Relaxed point defects in SbGe3N3S3 (P63)

Each is one defect in a periodic cell, named by the atoms that it adds and removes. Nearby atoms may have rearranged, and its site needn't be the most stable one. Unless it was free, the lattice is the bulk crystal's, which may come from another functional.

Ge in place of one N atom (Ge19N17S18Sb6, charge +7), loosely relaxed in r2SCAN+rVV10:
60
Lattice="9.2946 0 -5.0089 -4.6473 8.0494 -5.0089 4.6473 8.0494 5.0089" pbc="T T T"
N 4.273 6.628 -8.187
Ge 2.828 7.612 -7.489
Ge 4.67 10.262 -7.299
Ge 5.502 5.858 -7.062
S 7.925 9.124 -6.377
S 3.879 4.399 -6.02
S 6.694 2.829 -5.852
S 1.759 10.768 -5.86
S 8.27 12.438 -5.748
N 2.773 7.591 -5.617
N 4.853 9.734 -5.587
N 5.662 6.764 -5.487
Ge 8.087 1.343 -5.052
Ge 6.162 8.485 -5.095
Ge 8.924 14.417 -4.993
Ge 3.136 9.32 -4.937
Ge 3.946 6.356 -4.84
S -0.805 8.776 -4.849
Sb 9.264 10.625 -4.407
Sb 4.774 2.643 -4.306
Sb 0.566 11.355 -3.798
S 2.569 13.245 -3.498
S 10.148 7.191 -3.36
S 1.316 3.637 -3.297
S 5.715 11.832 -3.322
S 5.468 15.229 -3.296
N 8.076 1.257 -3.197
S 7.338 5.363 -3.24
N 6.209 8.562 -3.249
S -1.879 5.452 -3.051
N 3.269 9.392 -3.087
S 10.429 3.884 -2.975
N 4.074 6.437 -3.02
S 1.042 6.568 -3.023
Ge -0.933 7.486 -2.931
Ge 5.881 6.838 -2.523
Ge 5.082 9.883 -2.518
Ge 2.825 7.711 -2.413
Sb 4.638 13.389 -1.82
Sb 9.158 5.761 -1.62
Sb 0.996 4.312 -0.878
Ge 1.892 0.524 -0.802
N 0.555 1.915 -0.762
S 8.401 9.027 -0.843
N 1.292 14.883 -0.762
S 3.671 4.321 -0.724
N 12.418 7.681 -0.681
S 1.95 11.022 -0.679
N 5.812 6.932 -0.65
N 2.857 7.714 -0.59
N 5.082 9.784 -0.636
Ge 4.1 6.439 -0.051
Ge 6.431 8.592 0.009
Ge 3.337 9.428 -0.022
N 4.092 6.385 1.796
N 3.361 9.311 1.818
N 6.326 8.458 2.007
Ge 5.025 9.854 2.316
Ge 5.811 6.639 2.399
Ge 2.836 7.623 2.491

Ge in place of one N atom (Ge19N17S18Sb6, charge -1), loosely relaxed in r2SCAN+rVV10:
60
Lattice="9.2946 0 -5.0089 -4.6473 8.0494 -5.0089 4.6473 8.0494 5.0089" pbc="T T T"
N 4.462 6.427 -8.127
N 3.646 9.245 -8.134
Ge 3.083 7.569 -7.521
Ge 6.186 6.752 -7.379
Ge 5.286 9.913 -7.386
S 2.039 10.842 -5.934
S 3.629 4.32 -5.786
S 6.573 2.694 -5.662
N 2.995 7.579 -5.67
S 8.295 12.398 -5.644
N 5.888 6.827 -5.518
N 5.075 9.764 -5.517
S 8.435 8.989 -5.389
Ge -2.783 8.597 -5.158
Ge 8.127 1.3 -4.957
Ge 4.178 6.285 -4.979
Ge 3.329 9.329 -5.019
Ge 9.02 14.37 -4.97
Ge 6.346 8.538 -4.86
Sb 0.031 10.62 -4.405
Sb 4.59 2.661 -4.189
Sb 9.363 10.863 -4.031
S 1.078 3.677 -3.401
S 5.757 15.071 -3.377
S 7.315 5.381 -3.257
S 0.815 7.014 -3.292
S 2.757 13.375 -3.331
N 3.263 9.256 -3.154
S 5.623 11.784 -3.208
S 10.239 3.929 -3.13
S -1.964 4.964 -3.057
N 4.112 6.355 -3.125
S 10.148 7.176 -3.09
N 6.162 8.525 -3.025
Ge -1.931 8.818 -2.941
Ge 5.822 6.765 -2.461
Ge 2.796 7.549 -2.5
Ge 4.939 9.832 -2.47
Sb 0.096 5.205 -1.739
Sb 4.653 13.542 -1.746
Sb 9.146 5.45 -1.601
S 3.806 1.071 -1.203
S 3.524 4.302 -0.777
S 8.304 9.05 -0.779
S 1.844 10.782 -0.757
N 0.472 1.753 -0.736
N 1.346 14.905 -0.737
N 5.783 6.811 -0.614
N 2.873 7.545 -0.642
N 12.419 7.596 -0.573
N 4.936 9.701 -0.628
Ge 4.087 6.265 0.026
Ge 6.297 8.533 -0.044
Ge 3.23 9.275 0.03
N 6.246 8.501 1.795
N 4.169 6.351 1.874
N 3.345 9.234 1.874
Ge 5.922 6.763 2.437
Ge 5.056 9.8 2.435
Ge 2.89 7.547 2.601

Ge in place of one N atom (Ge19N17S18Sb6, charge -3), loosely relaxed in r2SCAN+rVV10:
60
Lattice="9.2946 0 -5.0089 -4.6473 8.0494 -5.0089 4.6473 8.0494 5.0089" pbc="T T T"
N 4.42 6.484 -8.135
N 3.681 9.278 -8.14
Ge 3.068 7.619 -7.531
Ge 6.188 6.655 -7.414
Ge 5.356 9.856 -7.368
S 3.582 4.324 -5.865
S 2.117 10.871 -5.928
N 2.985 7.596 -5.684
S 6.504 2.754 -5.568
S 8.36 12.424 -5.555
N 5.875 6.754 -5.546
N 5.132 9.701 -5.502
S 8.433 8.906 -5.438
Ge -2.807 8.669 -5.143
Ge 8.108 1.373 -4.957
Ge 4.159 6.278 -5.025
Ge 3.37 9.335 -5.036
Ge 8.998 14.438 -4.977
Ge 6.419 8.453 -4.879
Sb 0.177 10.448 -4.314
Sb 4.414 2.706 -4.129
Sb 9.796 11.246 -3.875
S 1.122 3.668 -3.442
S 5.741 15.079 -3.38
S 7.309 5.354 -3.259
S 0.799 6.978 -3.26
S 2.721 13.413 -3.342
N 4.094 6.321 -3.166
N 3.307 9.236 -3.176
S 5.592 11.785 -3.23
S 10.096 7.182 -3.068
S 10.287 3.913 -3.036
N 6.185 8.463 -3.034
Ge -1.823 8.758 -2.882
Ge 5.79 6.716 -2.468
Ge 2.775 7.535 -2.545
Ge 4.978 9.795 -2.504
Sb 4.622 13.554 -1.75
Sb 9.106 5.425 -1.56
Sb 0.674 5.189 -1.526
S 3.793 1.092 -1.197
S 1.875 10.757 -0.87
N 0.428 1.838 -0.775
N 1.307 14.974 -0.751
N 2.868 7.562 -0.677
S 8.285 9.024 -0.735
N 4.958 9.685 -0.661
S 3.307 4.252 -0.607
N 5.716 6.755 -0.618
N 12.392 7.667 -0.585
Ge 6.26 8.482 -0.054
Ge 3.995 6.223 0.023
Ge 3.235 9.281 -0.031
S 2.389 12.847 1.728
N 6.176 8.507 1.777
N 3.287 9.283 1.827
N 4.112 6.389 1.873
Ge 5.867 6.79 2.439
Ge 5.011 9.849 2.395
Ge 2.844 7.596 2.591

Ge in place of one N atom (Ge19N17S18Sb6, charge +2, atomic moments summing to 0.7 μB), loosely relaxed in r2SCAN+rVV10:
60
Lattice="9.2946 0 -5.0089 -4.6473 8.0494 -5.0089 4.6473 8.0494 5.0089" pbc="T T T"
N 4.384 6.434 -8.156
N 3.615 9.222 -8.145
Ge 2.994 7.547 -7.512
Ge 6.033 6.526 -7.286
Ge 5.076 10.038 -7.303
S 8.221 8.878 -5.858
S 2.023 10.866 -5.879
S 3.572 4.256 -5.829
S 8.33 12.443 -5.782
S 6.645 2.756 -5.681
N 2.911 7.541 -5.661
N 5.764 6.71 -5.464
N 4.98 9.709 -5.487
Ge -2.662 8.632 -5.289
Ge 8.152 1.309 -4.987
Ge 3.233 9.269 -4.959
Ge 9.023 14.399 -5.002
Ge 4.032 6.209 -4.927
Ge 6.223 8.436 -4.894
Sb 0.02 10.685 -4.484
Sb 4.614 2.607 -4.268
Sb 9.311 10.795 -4.281
S 1.08 3.722 -3.379
S 5.708 15.076 -3.408
S 5.628 11.759 -3.295
S 2.742 13.349 -3.327
S 7.331 5.367 -3.228
S 0.746 7.046 -3.229
S 10.175 7.167 -3.2
S -1.989 4.942 -3.083
N 4.05 6.35 -3.086
N 6.177 8.489 -3.071
N 3.256 9.24 -3.111
S 10.281 3.961 -3.036
Ge -2.259 8.68 -2.865
Ge 5.794 6.734 -2.464
Ge 4.967 9.821 -2.492
Ge 2.756 7.558 -2.436
Sb 4.678 13.476 -1.784
Sb 0.079 5.198 -1.691
Sb 9.133 5.612 -1.553
S 3.9 1.06 -1.229
S 3.515 4.336 -0.786
S 8.338 8.986 -0.846
S 1.888 10.803 -0.805
N 0.549 1.759 -0.696
N 1.392 14.94 -0.698
N 5.786 6.819 -0.618
N 2.874 7.573 -0.586
N 12.426 7.622 -0.598
N 4.985 9.718 -0.646
Ge 6.328 8.532 -0.051
Ge 3.286 9.309 0.037
Ge 4.106 6.291 0.052
N 6.293 8.519 1.8
N 4.196 6.381 1.898
N 3.393 9.279 1.883
Ge 5.961 6.775 2.442
Ge 5.107 9.828 2.439
Ge 2.91 7.591 2.572

Ge in place of one N atom (Ge19N17S18Sb6, charge +6, atomic moments summing to 0.6 μB), loosely relaxed in r2SCAN+rVV10:
60
Lattice="9.2946 0 -5.0089 -4.6473 8.0494 -5.0089 4.6473 8.0494 5.0089" pbc="T T T"
N 4.298 6.598 -8.18
N 3.489 9.295 -8.204
Ge 2.869 7.605 -7.498
Ge 4.729 10.247 -7.295
Ge 5.542 5.818 -7.065
S 3.874 4.411 -5.997
S 8.196 9.048 -6.013
S 1.81 10.781 -5.86
S 6.676 2.843 -5.795
S 8.302 12.501 -5.792
N 2.801 7.593 -5.63
N 4.913 9.714 -5.588
N 5.704 6.772 -5.503
Ge 6.255 8.49 -5.07
Ge 8.105 1.374 -5.046
Ge 3.181 9.314 -4.952
Ge 8.949 14.451 -4.995
Ge 3.988 6.371 -4.852
S -0.803 8.818 -4.895
Sb 4.739 2.637 -4.289
Sb 9.237 10.773 -4.306
Sb 0.502 11.268 -3.842
S 2.575 13.249 -3.464
S 1.264 3.647 -3.372
S 10.133 7.198 -3.311
S 5.693 11.816 -3.317
S 5.505 15.221 -3.312
S 7.335 5.362 -3.227
N 6.195 8.548 -3.216
S -1.916 5.267 -3.096
S 0.989 6.584 -3.081
N 3.264 9.363 -3.103
S 10.431 3.887 -3.009
N 4.069 6.424 -3.029
Ge -1.072 7.456 -2.887
Ge 5.867 6.829 -2.51
Ge 5.055 9.864 -2.514
Ge 2.791 7.681 -2.432
Sb 4.623 13.404 -1.815
Sb 9.167 5.717 -1.612
Sb 0.967 4.415 -1.003
Ge 1.899 0.59 -0.823
N 0.54 1.957 -0.801
S 3.65 4.328 -0.752
S 8.37 9.038 -0.845
S 1.894 10.964 -0.754
N 1.309 14.943 -0.764
N 12.432 7.714 -0.67
N 5.8 6.917 -0.638
N 2.834 7.684 -0.605
N 5.036 9.766 -0.636
Ge 4.087 6.432 -0.043
Ge 6.398 8.59 0.003
Ge 3.275 9.413 -0.04
N 4.092 6.402 1.803
N 3.321 9.315 1.806
N 6.303 8.481 1.982
Ge 4.987 9.863 2.29
Ge 5.818 6.656 2.403
Ge 2.829 7.63 2.508

Ge in place of one N atom (Ge19N17S18Sb6, charge -2, atomic moments summing to 0.5 μB), loosely relaxed in r2SCAN+rVV10:
60
Lattice="9.2946 0 -5.0089 -4.6473 8.0494 -5.0089 4.6473 8.0494 5.0089" pbc="T T T"
N 4.447 6.444 -8.135
N 3.671 9.246 -8.127
Ge 3.082 7.576 -7.522
Ge 6.192 6.684 -7.383
Ge 5.335 9.869 -7.378
S 2.045 10.825 -5.938
S 3.6 4.306 -5.806
N 2.993 7.573 -5.673
S 6.54 2.709 -5.591
S 8.332 12.388 -5.579
N 5.879 6.79 -5.52
N 5.098 9.735 -5.512
S 8.425 8.95 -5.427
Ge -2.814 8.617 -5.122
Ge 4.174 6.27 -4.993
Ge 3.351 9.321 -5.031
Ge 9.007 14.385 -4.98
Ge 8.117 1.315 -4.947
Ge 6.394 8.501 -4.874
Sb 0.032 10.607 -4.378
Sb 4.526 2.655 -4.164
Sb 9.692 11.155 -3.892
S 1.043 3.703 -3.413
S 2.74 13.422 -3.363
S 5.743 15.085 -3.365
S 0.826 7.018 -3.326
S 7.315 5.357 -3.25
N 3.285 9.246 -3.169
S 5.606 11.791 -3.214
S 10.258 3.898 -3.124
S -2.099 4.831 -3.073
N 4.109 6.332 -3.136
S 10.118 7.17 -3.088
N 6.171 8.499 -3.033
Ge -1.849 8.766 -2.874
Ge 5.817 6.749 -2.467
Ge 2.801 7.544 -2.526
Ge 4.96 9.817 -2.489
Sb 4.62 13.536 -1.756
Sb 0.213 5.28 -1.674
Sb 9.166 5.414 -1.599
S 3.783 1.089 -1.185
N 0.439 1.781 -0.754
S 8.299 9.03 -0.766
S 1.882 10.778 -0.843
S 3.493 4.287 -0.745
N 2.864 7.548 -0.667
N 1.329 14.923 -0.747
N 5.761 6.796 -0.618
N 12.402 7.619 -0.581
N 4.946 9.69 -0.647
Ge 4.06 6.262 0.02
Ge 6.284 8.519 -0.049
Ge 3.229 9.28 -0.008
N 6.212 8.525 1.788
N 3.305 9.257 1.846
N 4.143 6.378 1.866
Ge 5.895 6.792 2.435
Ge 5.021 9.833 2.421
Ge 2.86 7.569 2.593

Ge in place of one S atom (Ge19N18S17Sb6, charge -2), loosely relaxed in r2SCAN+rVV10:
60
Lattice="9.2946 0 -5.0089 -4.6473 8.0494 -5.0089 4.6473 8.0494 5.0089" pbc="T T T"
N 3.369 9.208 -8.158
N 4.206 6.334 -8.143
N 6.249 8.493 -8.148
Ge 5.924 6.745 -7.475
Ge 2.88 7.524 -7.497
Ge 5.035 9.786 -7.51
S 3.599 4.356 -5.823
S 1.872 10.768 -5.804
S 6.449 2.721 -5.656
S -0.953 9.04 -5.717
N 5.015 9.753 -5.662
S 8.268 12.283 -5.739
N 5.83 6.868 -5.629
N 2.959 7.574 -5.646
Ge 6.45 8.589 -5.071
Ge 7.912 1.267 -5.009
Ge 4.182 6.298 -4.994
Ge -2.963 8.5 -4.992
Ge 3.321 9.319 -5.014
Ge 8.831 14.281 -4.984
Sb 9.439 10.694 -4.204
Sb -0.023 10.766 -4.165
Sb 4.232 2.765 -4.042
S 1.027 7.041 -3.406
S 1.432 3.523 -3.324
S 10.28 3.703 -3.319
S 7.389 5.288 -3.281
S 2.707 13.264 -3.26
S 10.177 7.138 -3.156
N 6.338 8.508 -3.181
N 3.439 9.254 -3.164
S 5.692 11.769 -3.244
S 5.51 15.081 -3.22
N 4.246 6.352 -3.139
S -1.74 5.417 -2.998
Ge 5.965 6.788 -2.519
Ge 2.932 7.564 -2.522
Ge 5.131 9.769 -2.519
Sb 9.306 5.315 -1.719
Sb 4.628 13.34 -1.67
Sb -0.103 6.349 -1.285
Ge -0.793 9.096 -1.268
S 3.537 4.315 -0.752
N 5.866 6.798 -0.657
N 2.934 7.579 -0.652
S 8.365 9.04 -0.671
N 5.08 9.633 -0.682
S 2.132 10.96 -0.697
N 0.368 1.615 -0.645
N 12.275 7.528 -0.631
N 1.235 14.821 -0.623
Ge 4.164 6.27 -0.013
Ge 6.38 8.479 0.034
Ge 3.379 9.319 0.004
N 4.194 6.323 1.852
N 6.305 8.403 1.887
N 3.465 9.238 1.855
Ge 5.923 6.697 2.526
Ge 2.937 7.564 2.529
Ge 5.18 9.811 2.51

Ge in place of one S atom (Ge19N18S17Sb6, charge -1, atomic moments summing to 0.5 μB), loosely relaxed in r2SCAN+rVV10:
60
Lattice="9.2946 0 -5.0089 -4.6473 8.0494 -5.0089 4.6473 8.0494 5.0089" pbc="T T T"
N 4.192 6.351 -8.164
N 6.271 8.513 -8.11
N 3.355 9.217 -8.137
Ge 5.895 6.755 -7.469
Ge 2.867 7.516 -7.485
Ge 5.034 9.794 -7.483
S 8.256 12.325 -5.807
S 6.549 2.746 -5.748
S 3.555 4.285 -5.734
S -0.94 9.045 -5.709
S 1.899 10.778 -5.747
N 5.823 6.807 -5.622
N 2.971 7.55 -5.636
N 5.033 9.719 -5.641
Ge 7.952 1.238 -4.982
Ge 4.171 6.255 -4.965
Ge -2.941 8.527 -4.962
Ge 6.441 8.532 -5.044
Ge 3.336 9.292 -4.99
Ge 8.826 14.306 -5.008
Sb 9.4 10.71 -4.302
Sb 4.61 2.665 -4.195
Sb -0.004 10.749 -4.162
S 1.049 6.974 -3.446
S 10.276 3.705 -3.288
S 10.187 7.08 -3.253
S 5.653 11.785 -3.267
S 2.693 13.378 -3.292
S 7.374 5.28 -3.239
S -1.881 5.356 -3.175
N 6.326 8.511 -3.158
S 5.5 15.105 -3.213
S 1.033 3.789 -3.135
N 4.251 6.349 -3.11
N 3.431 9.237 -3.143
Ge 5.965 6.796 -2.487
Ge 2.933 7.552 -2.497
Ge 5.123 9.788 -2.509
Sb 9.311 5.348 -1.709
Sb 4.589 13.358 -1.686
Sb -0.055 5.788 -1.571
Ge -0.681 8.796 -1.073
S 2.12 10.963 -0.759
S 3.599 4.325 -0.72
S 8.4 8.995 -0.744
N 5.1 9.724 -0.651
N 0.376 1.634 -0.608
N 5.881 6.86 -0.628
N 12.249 7.547 -0.642
N 2.968 7.603 -0.639
N 1.229 14.874 -0.625
Ge 4.194 6.305 0.014
Ge 6.397 8.551 0.038
Ge 3.383 9.352 0.007
N 4.22 6.395 1.867
N 6.293 8.555 1.892
N 3.407 9.269 1.863
Ge 5.935 6.816 2.526
Ge 2.903 7.581 2.511
Ge 5.087 9.881 2.546

Ge in place of one Sb atom (Ge19N18S18Sb5, charge +1), relaxed in r2SCAN+rVV10:
60
Lattice="9.2946 0 -5.0089 -4.6473 8.0494 -5.0089 4.6473 8.0494 5.0089" pbc="T T T"
N 4.233 6.402 -8.114
N 6.313 8.542 -8.126
N 3.385 9.271 -8.128
Ge 5.957 6.792 -7.469
Ge 2.884 7.558 -7.465
Ge 5.063 9.765 -7.46
S 3.615 4.328 -5.761
S -0.913 9.024 -5.768
S 6.558 2.761 -5.745
S 8.408 9.043 -5.744
S 1.931 10.791 -5.736
S 8.278 12.371 -5.734
N 5.915 6.843 -5.608
N 2.998 7.576 -5.615
N 5.066 9.717 -5.622
Ge 7.975 1.273 -4.976
Ge 4.21 6.288 -4.976
Ge -2.904 8.551 -4.978
Ge 6.411 8.552 -4.976
Ge 3.345 9.311 -4.955
Ge 8.851 14.339 -4.954
Sb 4.61 2.687 -4.191
Sb 0.019 10.696 -4.191
Sb 9.318 10.765 -4.188
S 1.014 3.721 -3.273
S -1.94 5.31 -3.282
S 0.917 7.067 -3.276
S 5.663 11.777 -3.269
S 2.716 13.352 -3.269
S 5.553 15.116 -3.263
S 10.533 3.691 -3.213
S 7.223 5.134 -3.219
S 10.128 7.269 -3.218
N 4.244 6.359 -3.115
N 6.335 8.53 -3.118
N 3.424 9.228 -3.106
Ge 9.294 5.363 -2.642
Ge 2.901 7.54 -2.459
Ge 5.101 9.819 -2.457
Ge 5.927 6.831 -2.449
Sb -0.009 5.367 -1.742
Sb 4.641 13.412 -1.707
S 1.94 10.802 -0.753
S 3.625 4.296 -0.729
S 8.375 9.043 -0.735
N 0.407 1.695 -0.6
N 5.884 6.853 -0.61
N 2.969 7.554 -0.6
N 12.283 7.575 -0.612
N 5.062 9.714 -0.607
N 1.231 14.907 -0.608
Ge 4.202 6.272 0.034
Ge 3.341 9.307 0.031
Ge 6.392 8.548 0.055
N 4.22 6.349 1.891
N 6.284 8.519 1.904
N 3.386 9.243 1.891
Ge 5.08 9.814 2.55
Ge 5.952 6.771 2.551
Ge 2.951 7.55 2.559

Ge in place of one Sb atom (Ge37N36S36Sb11, charge -1), relaxed in r2SCAN+rVV10:
120
Lattice="9.2946 0 -10.0179 -4.6473 8.0494 -10.0179 4.6473 8.0494 10.0179" pbc="T T T"
N 5.897 6.858 -15.654
N 2.986 7.578 -15.653
N 5.057 9.725 -15.656
Ge 4.208 6.298 -15.008
Ge 6.389 8.562 -15.009
Ge 3.345 9.321 -15.001
S 7.373 5.299 -13.268
S 0.909 7.069 -13.27
S 5.669 11.777 -13.278
N 4.237 6.375 -13.154
N 6.307 8.535 -13.155
N 3.403 9.249 -13.145
Ge 5.956 6.795 -12.506
Ge 2.911 7.552 -12.494
Ge 5.09 9.813 -12.493
S 6.571 2.733 -10.799
S 3.63 4.323 -10.767
S -0.911 9.038 -10.768
S 8.375 9.044 -10.801
S 1.924 10.802 -10.755
S 8.27 12.363 -10.754
N 5.893 6.863 -10.658
N 2.994 7.568 -10.641
N 5.06 9.729 -10.639
Ge 7.987 1.261 -9.992
Ge 4.223 6.292 -9.988
Ge 6.394 8.549 -9.992
Ge -2.913 8.562 -9.989
Ge 3.342 9.311 -9.988
Ge 8.856 14.337 -9.988
Sb 4.673 2.701 -9.209
Sb 9.292 10.704 -9.211
Sb -0.026 10.752 -9.212
S 7.385 5.268 -8.263
S 0.92 7.061 -8.267
S 5.666 11.773 -8.268
N 8.05 1.211 -8.141
N 4.255 6.374 -8.138
N -3 8.547 -8.138
N 6.318 8.519 -8.141
N 3.408 9.242 -8.135
N 8.881 14.43 -8.135
Ge 9.741 1.823 -7.496
Ge -3.343 6.81 -7.491
Ge 6.004 6.75 -7.496
Ge 2.922 7.539 -7.491
Ge 5.1 9.795 -7.49
Ge 7.555 15.616 -7.49
Ge 9.291 5.365 -6.761
Sb -0.002 5.363 -6.715
Sb 4.643 13.413 -6.717
S 3.736 0.972 -5.771
S 6.569 2.756 -5.754
S 3.621 4.316 -5.763
S -0.9 9.031 -5.763
S 8.397 9.035 -5.755
S 1.937 10.8 -5.771
S 11.222 10.807 -5.763
S -1.027 12.362 -5.755
S 8.266 12.378 -5.77
N 5.897 6.855 -5.638
N 2.992 7.563 -5.636
N 5.069 9.723 -5.636
Ge 4.223 6.286 -4.991
Ge 6.4 8.541 -4.982
Ge 3.348 9.305 -4.99
Sb 4.643 2.673 -4.213
Sb 0.011 10.738 -4.212
Sb 9.288 10.744 -4.213
S 1.016 3.735 -3.25
S 7.366 5.301 -3.262
S 10.203 7.063 -3.261
S 5.669 11.776 -3.254
S 2.715 13.35 -3.257
S 0.902 7.057 -3.249
N 4.24 6.37 -3.137
N 6.307 8.528 -3.126
N 3.399 9.242 -3.137
Ge 0.43 1.759 -2.488
Ge 5.956 6.785 -2.475
Ge 2.906 7.542 -2.488
Ge 12.192 7.548 -2.475
Ge 5.082 9.802 -2.477
Ge 1.299 14.843 -2.477
Sb -0.002 5.363 -1.666
Sb 9.294 5.363 -1.711
Sb 4.644 13.414 -1.7
S 3.642 4.326 -0.784
S 8.394 9.035 -0.735
S 1.925 10.794 -0.75
N 0.402 1.67 -0.641
N 5.897 6.853 -0.621
N 2.997 7.564 -0.64
N 12.281 7.565 -0.621
N 5.055 9.723 -0.624
N 1.246 14.907 -0.624
Ge 4.207 6.288 0.025
Ge 6.392 8.551 0.029
Ge 3.335 9.296 0.029
S 7.36 5.302 1.747
S 10.206 7.065 1.75
S 2.717 13.362 1.747
S 1.037 3.762 1.759
S 0.868 7.062 1.759
S 5.659 11.768 1.752
N 4.217 6.368 1.875
N 6.298 8.524 1.883
N 3.389 9.228 1.88
Ge 5.931 6.783 2.527
Ge 2.841 7.525 2.521
Ge 5.067 9.796 2.527
N 5.886 6.845 4.382
N 2.987 7.567 4.38
N 5.054 9.724 4.381
Ge 4.194 6.288 5.035
Ge 6.384 8.543 5.027
Ge 3.332 9.3 5.027
N 4.231 6.373 6.89
N 6.302 8.531 6.881
N 3.394 9.243 6.881
